Relaxed structures: Pm-3m ScPt(110) on I4/mcm Ta2Ni(211)

8 cells of ScPt(110) on 3 of Ta2Ni(211), with [1-1-2] along [01-1]; the film is strained by −2.1% and −3.5% in the plane and +3.1% along its normal. The learned potential PET-MAD placed the film on the substrate, for up to three pairs of terminations. DFT then relaxed up to 6 Å on each side of the interface, with the rest of the substrate held and the rest of the film rigid, and the same atoms of each slab alone.

The interface (30 Ni, 40 Pt, 40 Sc and 60 Ta atoms), relaxed in r2SCAN+rVV10:
170
Lattice="-1.473 7.6941 0 -14.9547 0 0 0 0 35.84" pbc="T T F"
Ni -10.778 1.242 6.853
Ni -5.793 1.242 6.853
Ni -0.808 1.242 6.853
Ta -13.321 4.657 7.226
Ta -8.336 4.657 7.226
Ta -3.351 4.657 7.226
Ta -16.029 6.683 7.499
Ta -11.044 6.683 7.499
Ta -6.059 6.683 7.499
Ta -13.322 1.677 7.557
Ta -8.337 1.677 7.557
Ta -3.352 1.677 7.557
Ta -10.896 3.6 7.879
Ta -5.911 3.6 7.879
Ta -0.926 3.6 7.879
Ni -13.551 7.12 7.885
Ni -8.566 7.12 7.885
Ni -3.581 7.12 7.885
Ni -14.645 5.392 9.217
Ni -9.66 5.392 9.217
Ni -4.675 5.392 9.217
Ta -10.765 1.193 9.394
Ta -5.781 1.193 9.394
Ta -0.796 1.193 9.394
Ta -13.324 3.164 9.769
Ta -8.339 3.164 9.769
Ta -3.354 3.164 9.769
Ta -12.179 5.835 9.841
Ta -7.194 5.835 9.841
Ta -2.209 5.835 9.841
Ta -13.312 0.111 10.164
Ta -8.327 0.111 10.164
Ta -3.342 0.111 10.164
Ni -10.841 3.628 10.402
Ni -5.856 3.628 10.402
Ni -0.871 3.628 10.402
Ni -12.019 1.878 11.588
Ni -7.035 1.878 11.588
Ni -2.05 1.878 11.588
Ta -14.563 5.411 11.794
Ta -9.578 5.411 11.794
Ta -4.593 5.411 11.794
Ta -12.179 7.385 12.12
Ta -7.194 7.385 12.12
Ta -2.21 7.385 12.12
Ta -14.521 2.331 12.23
Ta -9.536 2.331 12.23
Ta -4.551 2.331 12.23
Ta -12.126 4.306 12.561
Ta -7.151 4.315 12.557
Ta -2.171 4.298 12.552
Ni -13.189 0.135 12.762
Ni -8.214 0.136 12.781
Ni -3.232 0.143 12.776
Ni -15.848 6.083 13.912
Ni -10.851 6.082 13.995
Ni -5.879 6.111 13.985
Ta -11.9 1.927 14.198
Ta -6.934 1.942 14.192
Ta -1.96 1.933 14.217
Ta -14.502 3.86 14.53
Ta -9.529 3.884 14.537
Ta -4.539 3.914 14.513
Ta -13.326 6.52 14.605
Ta -8.369 6.551 14.636
Ta -3.398 6.574 14.636
Ta -14.468 0.858 14.891
Ta -9.48 0.806 14.97
Ta -4.502 0.86 14.958
Ni -2.049 4.326 15.141
Ni -12.014 4.312 15.176
Ni -7.035 4.355 15.159
Ta -15.749 6.132 16.35
Ni -13.127 2.566 16.472
Ni -8.186 2.61 16.454
Ni -3.157 2.651 16.489
Ta -10.815 6.119 16.607
Ta -5.797 6.225 16.581
Ta -11.938 0.363 16.847
Ta -6.972 0.414 16.874
Ta -1.936 0.419 16.967
Ta -5.67 3.177 16.988
Ta -10.658 3.098 17.062
Ta -0.619 3.1 17.059
Ta -13.413 5.008 17.219
Ta -8.322 5.039 17.246
Ta -3.343 5.119 17.213
Ni -14.416 0.756 17.468
Ni -9.443 0.847 17.598
Ni -4.477 0.981 17.563
Pt -12.667 6.964 19.111
Pt -7.431 7.152 19.108
Sc -7.758 2.364 19.213
Sc -15.676 6.222 19.293
Sc -13.063 1.622 19.397
Sc -2.436 3.12 19.409
Sc -6.059 4.953 19.498
Sc -3.429 0.128 19.644
Pt -0.849 0.936 19.591
Pt -10.443 2.021 19.645
Pt -5.062 2.434 19.622
Pt -14.618 3.774 19.632
Sc -11.791 4.458 19.61
Sc -10.102 7.156 19.638
Pt -9.068 4.692 19.743
Pt -3.416 5.622 19.811
Pt -15.119 7.693 21.609
Sc -10.993 0.344 21.808
Pt -6.929 3.553 21.779
Sc -5.61 1.155 21.854
Pt -2.853 1.693 21.869
Sc -15.097 2.293 21.929
Pt -12.366 2.829 21.936
Sc -4.218 4.053 21.931
Pt -1.514 4.635 21.89
Sc -13.814 5.244 21.875
Sc -8.209 6.04 21.922
Pt -8.299 0.775 22.047
Sc -9.638 3.201 21.954
Pt -11.03 5.649 21.99
Pt -5.511 6.502 22.024
Sc -2.759 7.069 21.974
Sc -3.424 0.286 24.291
Pt -0.712 0.767 24.291
Sc -12.954 1.248 24.291
Pt -10.242 1.729 24.291
Sc -7.53 2.21 24.291
Pt -4.819 2.691 24.291
Sc -2.107 3.172 24.291
Pt -14.349 3.653 24.291
Sc -11.637 4.133 24.291
Pt -8.925 4.614 24.291
Sc -6.214 5.095 24.291
Pt -3.502 5.576 24.291
Sc -15.744 6.057 24.291
Pt -13.032 6.538 24.291
Sc -10.321 7.019 24.291
Pt -7.609 7.5 24.291
Sc -10.899 0.285 26.633
Sc -5.476 1.247 26.633
Sc -15.007 2.209 26.633
Sc -9.583 3.17 26.633
Sc -4.159 4.132 26.633
Sc -13.69 5.094 26.633
Sc -8.266 6.056 26.633
Sc -2.842 7.017 26.633
Pt -8.187 0.767 26.704
Pt -2.763 1.728 26.704
Pt -12.294 2.69 26.704
Pt -6.87 3.652 26.704
Pt -1.446 4.614 26.704
Pt -10.977 5.575 26.704
Pt -5.553 6.537 26.704
Pt -15.084 7.499 26.704
Pt -0.714 0.768 28.791
Pt -10.245 1.73 28.791
Pt -4.821 2.691 28.791
Pt -14.352 3.653 28.791
Pt -8.928 4.615 28.791
Pt -3.504 5.577 28.791
Pt -13.035 6.538 28.791
Pt -7.611 7.5 28.791
Sc -3.426 0.286 29.086
Sc -12.957 1.248 29.086
Sc -7.533 2.21 29.086
Sc -2.109 3.172 29.086
Sc -11.64 4.134 29.086
Sc -6.216 5.095 29.086
Sc -15.747 6.057 29.086
Sc -10.323 7.019 29.086

The strained slab of Pm-3m ScPt(110) alone (40 Pt and 40 Sc atoms), relaxed in r2SCAN+rVV10:
80
Lattice="-1.473 7.6941 0 -14.9547 0 0 0 0 23.04" pbc="T T F"
Sc -3.446 0.306 6.708
Sc -12.977 1.268 6.708
Sc -7.553 2.23 6.708
Sc -2.129 3.191 6.708
Sc -11.66 4.153 6.708
Sc -6.236 5.115 6.708
Sc -15.767 6.077 6.708
Sc -10.343 7.038 6.708
Pt -0.734 0.787 6.992
Pt -10.265 1.749 6.992
Pt -4.841 2.711 6.992
Pt -14.372 3.672 6.992
Pt -8.948 4.634 6.992
Pt -3.524 5.596 6.992
Pt -13.055 6.558 6.992
Pt -7.631 7.519 6.992
Pt -8.213 0.788 9.12
Pt -2.789 1.749 9.12
Pt -12.32 2.711 9.12
Pt -6.896 3.673 9.12
Pt -1.472 4.635 9.12
Pt -11.003 5.597 9.12
Pt -5.579 6.558 9.12
Pt -15.11 7.52 9.12
Sc -10.925 0.307 9.155
Sc -5.501 1.269 9.155
Sc -15.032 2.231 9.155
Sc -9.608 3.192 9.155
Sc -4.184 4.154 9.155
Sc -13.715 5.116 9.155
Sc -8.291 6.077 9.155
Sc -2.867 7.039 9.155
Sc -3.45 0.308 11.523
Pt -0.738 0.789 11.523
Sc -12.98 1.27 11.523
Pt -10.268 1.751 11.523
Sc -7.557 2.232 11.523
Pt -4.845 2.712 11.523
Sc -2.133 3.193 11.523
Pt -14.375 3.674 11.523
Sc -11.663 4.155 11.523
Pt -8.952 4.636 11.523
Sc -6.24 5.117 11.523
Pt -3.528 5.598 11.523
Sc -15.77 6.079 11.523
Pt -13.058 6.56 11.523
Sc -10.347 7.04 11.523
Pt -7.635 7.521 11.523
Sc -10.926 0.307 13.865
Pt -8.213 0.788 13.936
Sc -5.502 1.268 13.865
Pt -2.789 1.75 13.936
Sc -15.033 2.23 13.865
Pt -12.32 2.712 13.936
Sc -9.609 3.192 13.865
Pt -6.896 3.674 13.936
Sc -4.185 4.154 13.865
Pt -1.472 4.635 13.936
Sc -13.716 5.116 13.865
Pt -11.003 5.597 13.936
Sc -8.292 6.077 13.865
Pt -5.579 6.559 13.936
Sc -2.868 7.039 13.865
Pt -15.11 7.521 13.936
Pt -0.74 0.789 16.024
Pt -10.271 1.751 16.024
Pt -4.847 2.713 16.024
Pt -14.378 3.675 16.024
Pt -8.954 4.636 16.024
Pt -3.53 5.598 16.024
Pt -13.061 6.56 16.024
Pt -7.637 7.522 16.024
Sc -3.452 0.308 16.318
Sc -12.983 1.27 16.318
Sc -7.559 2.232 16.318
Sc -2.135 3.193 16.318
Sc -11.666 4.155 16.318
Sc -6.242 5.117 16.318
Sc -15.773 6.079 16.318
Sc -10.349 7.041 16.318

The interface (30 Ni, 40 Pt, 40 Sc and 60 Ta atoms), relaxed in r2SCAN+rVV10:
170
Lattice="-1.473 7.6941 0 -14.9547 0 0 0 0 36" pbc="T T F"
Ni -14.576 3.027 6.541
Ni -9.591 3.027 6.541
Ni -4.606 3.027 6.541
Ni -10.779 1.19 7.501
Ni -5.794 1.19 7.501
Ni -0.809 1.19 7.501
Ta -13.347 4.68 7.91
Ta -8.362 4.68 7.91
Ta -3.377 4.68 7.91
Ta -13.277 1.68 8.175
Ta -8.292 1.68 8.175
Ta -3.307 1.68 8.175
Ta -16.02 6.703 8.181
Ta -11.035 6.703 8.181
Ta -6.05 6.703 8.181
Ta -10.944 3.592 8.543
Ta -5.959 3.592 8.543
Ta -0.974 3.592 8.543
Ni -13.536 7.125 8.569
Ni -8.551 7.125 8.569
Ni -3.566 7.125 8.569
Ni -14.659 5.39 9.888
Ni -9.674 5.39 9.888
Ni -4.689 5.39 9.888
Ta -10.751 1.193 10.095
Ta -5.766 1.193 10.095
Ta -0.781 1.193 10.095
Ta -13.329 3.16 10.448
Ta -8.344 3.16 10.448
Ta -3.359 3.16 10.448
Ta -12.186 5.834 10.534
Ta -7.201 5.834 10.534
Ta -2.216 5.834 10.534
Ta -13.303 0.107 10.844
Ta -8.319 0.107 10.844
Ta -3.334 0.107 10.844
Ni -10.844 3.633 11.089
Ni -5.859 3.633 11.089
Ni -0.874 3.633 11.089
Ni -12.028 1.881 12.261
Ni -7.043 1.881 12.261
Ni -2.058 1.881 12.261
Ta -14.563 5.411 12.479
Ta -9.578 5.411 12.479
Ta -4.593 5.411 12.479
Ta -12.182 7.391 12.802
Ta -7.185 7.398 12.805
Ta -2.204 7.398 12.804
Ta -14.529 2.318 12.944
Ta -9.539 2.311 12.93
Ta -4.552 2.319 12.947
Ta -12.14 4.285 13.229
Ta -7.151 4.301 13.217
Ta -2.161 4.304 13.243
Ni -13.205 0.157 13.481
Ni -8.225 0.152 13.469
Ni -3.234 0.169 13.49
Ni -15.844 6.123 14.641
Ni -10.862 6.094 14.622
Ni -5.875 6.121 14.634
Ta -11.894 1.91 14.893
Ta -6.939 1.933 14.889
Ta -1.954 1.939 14.928
Ta -14.5 3.898 15.193
Ta -9.524 3.902 15.157
Ta -4.532 3.889 15.202
Ta -13.354 6.554 15.303
Ta -8.37 6.585 15.282
Ta -3.391 6.592 15.292
Ta -9.48 0.811 15.743
Ta -14.438 0.903 15.79
Ta -4.515 0.881 15.828
Ni -12.018 4.308 15.799
Ni -7.033 4.352 15.773
Ni -2.031 4.356 15.818
Ni -8.187 2.64 17.104
Ta -10.834 6.039 17.135
Ni -13.138 2.607 17.159
Ni -3.24 2.653 17.196
Ta -5.835 6.146 17.156
Ta -15.771 6.213 17.159
Ta -11.668 0.382 17.588
Ta -6.987 0.438 17.587
Ta -1.7 0.376 17.621
Ta -10.627 3.077 17.666
Ta -5.771 3.202 17.724
Ta -0.806 3.179 17.693
Ta -13.457 5.042 17.819
Ta -8.381 5.095 17.789
Ta -3.397 5.136 17.777
Sc -4.289 0.867 19.197
Sc -13.809 1.54 19.539
Sc -8.269 2.595 19.86
Pt -4.214 6.425 19.891
Pt -13.855 6.756 19.912
Sc -10.979 7.325 19.887
Pt -11.117 1.772 19.98
Pt -1.495 1.287 20.137
Sc -2.886 3.529 20.105
Sc -12.123 4.303 20.143
Sc -6.648 5.507 20.104
Sc -1.53 6.374 20.075
Pt -6.83 0.205 20.202
Pt -15.001 4.035 20.167
Pt -9.502 5.081 20.167
Pt -5.566 3.004 20.351
Pt -14.188 0.122 22.317
Sc -11.495 0.54 22.365
Pt -8.806 1.046 22.369
Sc -0.573 2.518 22.398
Pt -12.837 2.953 22.437
Sc -10.131 3.427 22.376
Pt -7.475 3.944 22.42
Sc -4.712 4.53 22.43
Sc -14.211 5.41 22.425
Pt -11.506 5.883 22.378
Pt -6.115 6.92 22.432
Sc -3.426 7.373 22.39
Sc -6.056 1.549 22.451
Pt -3.338 2.089 22.48
Pt -1.978 4.918 22.47
Sc -8.805 6.358 22.453
Pt -6.584 0.07 24.777
Sc -3.872 0.55 24.777
Pt -1.16 1.031 24.777
Sc -13.402 1.512 24.777
Pt -10.69 1.993 24.777
Sc -7.979 2.474 24.777
Pt -5.266 2.955 24.777
Sc -2.555 3.436 24.777
Pt -14.797 3.917 24.777
Sc -12.085 4.398 24.777
Pt -9.373 4.878 24.777
Sc -6.662 5.359 24.777
Pt -3.95 5.84 24.777
Sc -1.238 6.321 24.777
Pt -13.48 6.802 24.777
Sc -10.768 7.283 24.777
Sc -11.348 0.549 27.119
Sc -5.924 1.511 27.119
Sc -0.5 2.473 27.119
Sc -10.03 3.434 27.119
Sc -4.607 4.396 27.119
Sc -14.137 5.358 27.119
Sc -8.714 6.32 27.119
Sc -3.29 7.281 27.119
Pt -14.059 0.069 27.19
Pt -8.635 1.031 27.19
Pt -3.211 1.992 27.19
Pt -12.742 2.954 27.19
Pt -7.318 3.916 27.19
Pt -1.894 4.878 27.19
Pt -11.425 5.839 27.19
Pt -6.001 6.801 27.19
Pt -6.586 0.07 29.277
Pt -1.162 1.032 29.277
Pt -10.693 1.994 29.277
Pt -5.269 2.955 29.277
Pt -14.8 3.917 29.277
Pt -9.376 4.879 29.277
Pt -3.952 5.841 29.277
Pt -13.483 6.802 29.277
Sc -3.874 0.551 29.572
Sc -13.405 1.512 29.572
Sc -7.981 2.474 29.572
Sc -2.557 3.436 29.572
Sc -12.088 4.398 29.572
Sc -6.664 5.359 29.572
Sc -1.24 6.321 29.572
Sc -10.771 7.283 29.572

The interface (30 Ni, 40 Pt, 40 Sc and 60 Ta atoms), relaxed in r2SCAN+rVV10:
170
Lattice="-1.473 7.6941 0 -14.9547 0 0 0 0 35.84" pbc="T T F"
Ta -13.331 4.653 6.897
Ta -8.346 4.653 6.897
Ta -3.361 4.653 6.897
Ta -13.242 1.674 7.241
Ta -8.257 1.674 7.241
Ta -3.272 1.674 7.241
Ta -16.053 6.725 7.184
Ta -11.069 6.725 7.184
Ta -6.084 6.725 7.184
Ta -10.909 3.61 7.516
Ta -5.924 3.61 7.516
Ta -0.939 3.61 7.516
Ni -13.549 7.118 7.568
Ni -8.564 7.118 7.568
Ni -3.579 7.118 7.568
Ni -14.659 5.386 8.883
Ni -9.674 5.386 8.883
Ni -4.689 5.386 8.883
Ta -10.742 1.218 8.962
Ta -5.757 1.218 8.962
Ta -0.772 1.218 8.962
Ta -13.321 3.167 9.416
Ta -8.336 3.167 9.416
Ta -3.351 3.167 9.416
Ta -12.175 5.831 9.496
Ta -7.19 5.831 9.496
Ta -2.205 5.831 9.496
Ta -13.313 0.114 9.818
Ta -8.328 0.114 9.818
Ta -3.343 0.114 9.818
Ni -10.837 3.63 10.044
Ni -5.852 3.63 10.044
Ni -0.867 3.63 10.044
Ni -12.011 1.874 11.217
Ni -7.026 1.874 11.217
Ni -2.041 1.874 11.217
Ta -14.551 5.424 11.467
Ta -9.566 5.424 11.467
Ta -4.581 5.424 11.467
Ta -12.179 7.385 11.761
Ta -7.194 7.385 11.761
Ta -2.21 7.385 11.761
Ta -14.521 2.331 11.871
Ta -9.536 2.331 11.871
Ta -4.551 2.331 11.871
Ta -12.137 4.304 12.197
Ta -7.152 4.304 12.197
Ta -2.167 4.304 12.197
Ni -13.199 0.14 12.415
Ni -8.214 0.14 12.415
Ni -3.229 0.14 12.415
Ni -15.853 6.092 13.622
Ni -10.854 6.094 13.611
Ni -5.872 6.1 13.639
Ta -11.91 1.931 13.815
Ta -6.923 1.936 13.844
Ta -1.964 1.938 13.848
Ta -14.544 3.887 14.161
Ta -9.519 3.907 14.167
Ta -4.558 3.906 14.174
Ta -13.348 6.541 14.244
Ta -8.35 6.56 14.279
Ta -3.386 6.569 14.29
Ta -14.482 0.811 14.582
Ta -9.472 0.822 14.585
Ta -4.505 0.82 14.598
Ni -12.025 4.341 14.8
Ni -7.035 4.354 14.836
Ni -2.075 4.36 14.82
Ni -13.218 2.616 16.033
Ni -8.193 2.625 16.079
Ni -3.215 2.624 16.056
Ta -15.737 6.109 16.214
Ta -10.704 6.12 16.171
Ta -5.773 6.144 16.265
Ta -11.961 0.459 16.448
Ta -6.927 0.424 16.569
Ta -1.96 0.44 16.56
Ta -10.676 3.07 16.637
Ta -5.682 3.087 16.671
Ta -0.739 3.087 16.67
Ta -13.317 4.965 16.91
Ta -3.344 5.05 16.98
Ta -8.303 5.059 16.985
Ni -14.387 0.82 17.165
Ni -9.397 0.847 17.182
Ni -4.429 0.883 17.208
Ni -12.234 6.818 18.033
Ni -2.125 6.857 18.329
Ni -7.059 6.846 18.435
Pt -3.537 2.914 18.626
Sc -13.2 2.432 18.725
Sc -8.293 2.634 18.819
Pt -0.832 1.608 19.106
Pt -10.742 1.768 19.131
Pt -5.935 1.527 19.196
Sc -5.831 4.466 19.342
Sc -10.988 4.584 19.333
Sc -14.785 7.156 19.344
Sc -9.636 7.443 19.373
Sc -3.332 0.323 19.47
Sc -1.39 4.287 19.474
Pt -13.765 4.739 19.661
Pt -8.405 5.142 19.765
Pt -3.654 5.723 19.784
Pt -12.134 6.984 20.309
Pt -2.238 2.207 21.387
Pt -11.849 2.99 21.445
Pt -7.497 1.474 21.62
Sc -2.205 7.535 21.568
Sc -7.474 6.767 21.746
Sc -4.852 1.954 21.766
Sc -14.509 2.706 21.772
Sc -9.008 3.769 21.938
Pt -12.959 0.328 22.032
Sc -10.155 0.999 22.031
Pt -15.631 5.268 22.02
Pt -6.238 4.312 22.111
Sc -3.379 4.602 22.056
Sc -12.889 5.464 22.115
Pt -10.132 6.22 22.098
Pt -4.85 7.126 22.095
Pt -5.402 0.41 24.296
Sc -2.69 0.891 24.296
Pt -14.932 1.371 24.296
Sc -12.22 1.852 24.296
Pt -9.508 2.333 24.296
Sc -6.796 2.814 24.296
Pt -4.085 3.295 24.296
Sc -1.373 3.776 24.296
Pt -13.615 4.257 24.296
Sc -10.903 4.738 24.296
Pt -8.191 5.219 24.296
Sc -5.48 5.699 24.296
Pt -2.768 6.18 24.296
Sc -15.01 6.661 24.296
Pt -12.299 7.142 24.296
Sc -9.587 7.623 24.296
Sc -10.166 0.889 26.638
Sc -4.742 1.851 26.638
Sc -14.273 2.813 26.638
Sc -8.849 3.775 26.638
Sc -3.425 4.736 26.638
Sc -12.956 5.698 26.638
Sc -7.532 6.66 26.638
Sc -2.108 7.622 26.638
Pt -12.877 0.409 26.709
Pt -7.453 1.371 26.709
Pt -2.029 2.333 26.709
Pt -11.56 3.294 26.709
Pt -6.136 4.256 26.709
Pt -15.667 5.218 26.709
Pt -10.243 6.18 26.709
Pt -4.819 7.141 26.709
Pt -5.404 0.41 28.796
Pt -14.935 1.372 28.796
Pt -9.511 2.334 28.796
Pt -4.087 3.295 28.796
Pt -13.618 4.257 28.796
Pt -8.194 5.219 28.796
Pt -2.77 6.181 28.796
Pt -12.301 7.143 28.796
Sc -2.692 0.891 29.091
Sc -12.223 1.852 29.091
Sc -6.799 2.814 29.091
Sc -1.375 3.776 29.091
Sc -10.906 4.738 29.091
Sc -5.482 5.7 29.091
Sc -15.013 6.661 29.091
Sc -9.589 7.623 29.091
